Relaxed surfaces of Hf3N4 (Pnma)

Miller indices refer to the conventional cell with roughly a = 9.7 Å, b = 3.2 Å, c = 10.7 Å. A slab's termination, or an adsorbate's site, needn't be the most stable one. Unless it was free, the lattice is the bulk crystal's, which may come from another functional.

A (100) slab (24 Hf and 32 N atoms), relaxed in r2SCAN+rVV10:
56
Lattice="3.2295 0 0 0 10.6717 0 0 0 34.9211" pbc="T T F"
N 2.422 2.481 7.663
Hf 0.807 3.497 8.198
N 0.807 5.585 8.42
N 0.807 10.552 9.047
Hf 2.422 1.089 9.277
Hf 2.422 6.394 9.292
N 0.807 2.657 10.096
N 2.422 8.097 10.354
Hf 0.807 9.343 10.692
N 2.422 5.463 11.085
N 2.422 0.209 11.527
Hf 0.807 4.224 11.486
Hf 0.807 1.418 12.32
N 2.422 2.971 12.544
Hf 2.422 6.984 12.649
N 0.807 8.421 12.735
N 0.807 5.473 13.55
N 0.807 0.336 14.029
Hf 2.422 9.662 13.988
Hf 2.422 3.997 14.398
N 2.422 7.705 14.876
N 0.807 2.946 15.173
Hf 0.807 6.662 15.642
N 2.422 10.354 16.029
Hf 0.807 0.99 16.089
N 2.422 5.146 16.394
Hf 0.807 3.761 17.254
N 2.422 2.285 17.405
N 0.807 7.621 17.516
Hf 2.422 9.097 17.667
N 0.807 10.482 18.527
Hf 2.422 6.326 18.832
N 0.807 5.018 18.892
Hf 2.422 1.326 19.279
N 2.422 8.282 19.748
N 0.807 2.369 20.046
Hf 0.807 9.333 20.523
Hf 0.807 4.326 20.933
N 2.422 5.672 20.892
N 2.422 0.138 21.371
N 2.422 3.085 22.186
Hf 0.807 1.648 22.272
N 0.807 8.307 22.377
Hf 2.422 6.754 22.601
N 0.807 5.545 23.394
Hf 2.422 9.56 23.435
N 0.807 0.127 23.836
Hf 2.422 4.007 24.229
N 0.807 2.761 24.567
N 2.422 7.993 24.825
Hf 0.807 1.058 25.629
Hf 0.807 6.425 25.644
N 2.422 5.216 25.875
N 2.422 0.249 26.501
Hf 2.422 8.833 26.723
N 0.807 7.817 27.258

A (101) slab (24 Hf and 32 N atoms), relaxed in r2SCAN+rVV10:
56
Lattice="3.2295 0 0 0 14.4519 0 0 0 30.0742" pbc="T T F"
N 2.422 11.529 7.624
Hf 0.807 10.455 8.41
Hf 2.422 13.418 8.4
N 2.422 8.845 8.807
N 2.422 1.055 8.901
N 2.422 5.951 9.232
Hf 0.807 7.335 9.247
N 0.807 13.22 9.546
Hf 2.422 4.122 10.113
Hf 0.807 1 10.198
N 0.807 10.702 10.459
N 0.807 3.066 10.73
N 0.807 7.811 11.237
Hf 2.422 9.722 11.284
Hf 0.807 12.632 11.602
N 2.422 14.349 11.586
N 2.422 4.828 12.017
Hf 2.422 6.886 12.373
N 2.422 11.555 12.413
Hf 0.807 3.868 12.932
N 2.422 8.882 13.329
Hf 2.422 0.516 13.541
N 0.807 1.838 13.453
N 0.807 6.41 13.905
N 0.807 13.372 14.111
Hf 2.422 11.844 14.432
Hf 0.807 8.667 14.626
N 2.422 3.814 14.701
Hf 2.422 5.785 15.448
N 0.807 10.638 15.373
Hf 0.807 2.608 15.642
N 2.422 1.08 15.963
N 2.422 8.042 16.169
Hf 0.807 13.936 16.533
N 2.422 12.614 16.621
N 0.807 5.57 16.745
Hf 2.422 10.584 17.142
N 0.807 2.897 17.661
Hf 0.807 7.566 17.701
N 0.807 9.624 18.057
N 0.807 0.103 18.488
Hf 2.422 1.82 18.472
Hf 0.807 4.73 18.791
N 2.422 6.64 18.837
N 2.422 11.386 19.344
N 2.422 3.75 19.615
Hf 2.422 13.452 19.876
Hf 0.807 10.33 19.961
N 2.422 1.232 20.528
Hf 2.422 7.117 20.827
N 0.807 8.501 20.843
N 0.807 13.397 21.173
N 0.807 5.606 21.267
Hf 0.807 1.034 21.674
Hf 2.422 3.997 21.664
N 0.807 2.923 22.45

A (302) slab (48 Hf and 64 N atoms), relaxed in r2SCAN+rVV10 with the first 45 atoms held:
112
Lattice="3.2295 0 0 0 37.4815 0 0 0 26.1333" pbc="T T F"
N 2.422 5.352 11.076
Hf 2.422 10.259 11.398
N 2.422 24.18 11.464
Hf 0.807 25.791 11.465
N 2.422 21.207 11.566
Hf 0.807 16.024 11.707
Hf 0.807 22.515 11.652
Hf 0.807 31.877 11.656
Hf 0.807 4.249 11.787
Hf 2.422 7.275 11.832
Hf 2.422 19.049 11.752
Hf 2.422 0.784 11.888
Hf 2.422 28.902 11.883
N 0.807 2.091 11.973
Hf 0.807 13.039 12.141
Hf 2.422 34.988 12.074
N 0.807 36.6 12.075
N 0.807 17.946 12.463
N 2.422 14.811 12.562
N 2.422 11.901 12.794
N 0.807 33.672 12.759
N 2.422 30.946 13.049
N 0.807 28.378 13.084
N 2.422 9.103 13.23
N 0.807 6.535 13.264
N 0.807 25.581 13.52
N 2.422 3.809 13.555
N 0.807 22.67 13.752
N 2.422 19.535 13.851
N 2.422 0.881 14.239
Hf 0.807 2.493 14.24
Hf 2.422 24.442 14.173
N 2.422 35.39 14.34
Hf 0.807 8.579 14.431
Hf 0.807 36.698 14.426
Hf 0.807 30.207 14.481
Hf 2.422 33.232 14.526
Hf 0.807 18.432 14.562
Hf 2.422 21.458 14.607
Hf 2.422 5.604 14.658
Hf 2.422 14.967 14.662
N 0.807 16.274 14.748
Hf 2.422 11.69 14.849
N 0.807 13.302 14.85
Hf 0.807 27.222 14.915
N 2.422 2.974 7.795
N 0.807 34.838 8.047
N 2.422 18.999 8.084
N 0.807 15.83 8.151
N 2.422 12.746 8.254
N 2.422 28.612 8.315
N 0.807 31.811 8.287
N 2.422 6.897 8.619
Hf 2.422 33.665 8.598
Hf 0.807 2.112 8.662
Hf 0.807 11.542 8.703
N 2.422 9.85 8.766
Hf 0.807 17.859 8.796
Hf 0.807 8.264 8.882
Hf 2.422 4.829 8.999
Hf 2.422 14.687 8.964
Hf 2.422 30.665 8.955
N 0.807 25.425 9.19
Hf 0.807 27.76 9.159
Hf 2.422 20.664 9.265
N 0.807 22.464 9.276
Hf 2.422 24.068 9.291
Hf 0.807 36.314 9.465
N 2.422 0.486 9.61
N 0.807 3.804 9.754
N 2.422 35.148 10.123
N 0.807 19.564 10.19
N 0.807 14.273 10.409
N 2.422 16.925 10.377
N 0.807 29.725 10.538
N 2.422 32.42 10.528
N 0.807 11.397 10.759
N 0.807 8.428 10.948
N 2.422 27.073 10.901
N 0.807 32.136 15.324
N 2.422 29.028 15.417
N 0.807 10.42 15.483
N 2.422 26.057 15.581
N 0.807 5.021 15.825
N 2.422 7.768 15.858
N 2.422 23.287 15.989
N 2.422 17.949 16.127
N 0.807 20.773 16.242
N 0.807 2.259 16.269
Hf 2.422 35.433 16.727
N 0.807 36.77 16.783
Hf 2.422 1.284 16.986
Hf 0.807 13.367 17.021
Hf 0.807 16.683 17.004
N 2.422 15.1 17.072
Hf 0.807 22.889 17.093
Hf 2.422 9.718 17.172
N 2.422 12.101 17.195
Hf 0.807 6.875 17.371
Hf 0.807 32.333 17.351
Hf 2.422 19.396 17.482
Hf 2.422 29.046 17.472
Hf 2.422 25.848 17.62
N 0.807 27.49 17.604
N 2.422 33.556 17.562
Hf 0.807 3.936 17.727
N 0.807 30.384 17.822
N 2.422 5.673 18.057
N 0.807 8.886 18.053
N 0.807 24.609 18.14
N 2.422 2.715 18.339
N 0.807 18.402 18.262

A (111) slab (48 Hf and 64 N atoms), relaxed in r2SCAN+rVV10:
112
Lattice="10.2665 0 0 1.0159 11.1033 0 0 0 28.1194" pbc="T T F"
N 8.925 9.263 7.818
Hf 4.171 9.801 8.04
N 5.897 8.681 8.161
N 4.409 0.213 8.44
N 10.279 5.97 8.492
Hf 10.67 10.064 8.655
Hf 8.892 7.459 8.829
Hf 7.225 10.043 8.814
N 3.321 8.088 8.95
N 2.42 10.721 9.218
Hf 5.211 7.038 9.281
N 7.121 5.958 9.48
Hf 1.775 6.665 9.458
N 0.905 2.852 9.622
Hf 9.794 4.402 9.767
N 10.803 8.375 9.759
N 4.004 5.331 9.949
N 8.835 0.009 10.09
Hf 4.097 0.829 10.343
Hf 6.155 4.196 10.313
N 7.854 3.049 10.472
N 8.013 8.498 10.531
Hf 0.536 1.189 10.653
Hf 2.663 3.68 10.701
N 1.253 5.157 10.702
N 6.933 11.087 10.69
Hf 2.786 9.208 10.774
N 4.735 2.741 10.955
N 5.415 7.637 11.174
Hf 7.541 1.173 11.338
N 4.447 10.241 11.406
Hf 9.792 9.24 11.492
N 9.104 5.333 11.591
Hf 7.527 6.668 11.573
N 2.218 1.712 11.786
N 2.393 7.364 11.833
Hf 6.385 9.424 11.88
Hf 4.124 6.261 12.091
N 9.499 1.727 12.318
N 6.196 4.953 12.274
N 1.523 10.086 12.278
Hf 0.707 5.83 12.526
Hf 8.545 3.653 12.679
N 10.003 7.695 12.806
N 3.044 4.435 12.873
N 8.722 10.355 12.936
Hf 5.025 3.155 13.065
N 6.812 2.089 13.312
Hf 3.9 11.098 13.264
N 7.045 7.634 13.473
Hf 1.774 2.76 13.617
N 10.466 4.088 13.565
Hf 9.687 0.239 13.71
Hf 1.806 8.336 13.733
N 5.828 10.261 13.691
N 3.827 1.784 14.048
N 4.408 6.78 14.071
Hf 6.429 0.228 14.386
Hf 8.814 8.325 14.409
N 3.422 9.406 14.428
Hf 6.461 5.804 14.503
N 1.19 0.931 14.646
N 8.035 4.476 14.554
N 1.423 6.475 14.807
Hf 5.35 8.57 14.856
Hf 3.209 5.409 15.054
N 5.191 4.129 15.247
N 10.795 9.312 15.183
N 8.498 0.869 15.313
Hf 9.957 4.911 15.44
Hf 7.528 2.734 15.594
N 2.039 3.612 15.846
N 9.003 6.838 15.801
N 7.728 9.581 15.841
Hf 4.11 2.303 16.028
Hf 2.866 10.243 16.239
N 5.842 1.2 16.286
N 6.017 6.852 16.333
Hf 0.707 1.897 16.546
N 9.397 3.231 16.529
Hf 9.725 10.428 16.627
N 4.804 9.426 16.714
Hf 0.694 7.391 16.781
N 2.82 0.928 16.946
N 3.5 5.823 17.164
Hf 6.464 10.46 17.345
N 6.982 3.407 17.417
Hf 5.572 4.884 17.419
N 2.318 8.58 17.429
Hf 7.699 7.376 17.467
N 0.222 0.066 17.589
N 10.647 5.516 17.647
Hf 2.079 4.368 17.806
Hf 4.138 7.736 17.777
N 9.666 8.555 18.029
N 4.231 3.233 18.17
N 7.698 0.189 18.36
Hf 8.707 4.163 18.352
N 7.329 5.712 18.498
N 1.114 2.606 18.639
Hf 6.46 1.899 18.661
Hf 3.023 1.526 18.839
N 6.831 8.947 18.902
N 4.914 0.476 19.169
Hf 9.609 1.106 19.291
Hf 2.025 9.624 19.306
Hf 8.847 9.603 19.464
N 8.223 2.595 19.628
N 3.826 8.351 19.679
N 3.354 10.987 19.958
Hf 5.08 9.866 20.079
N 10.592 10.405 20.301
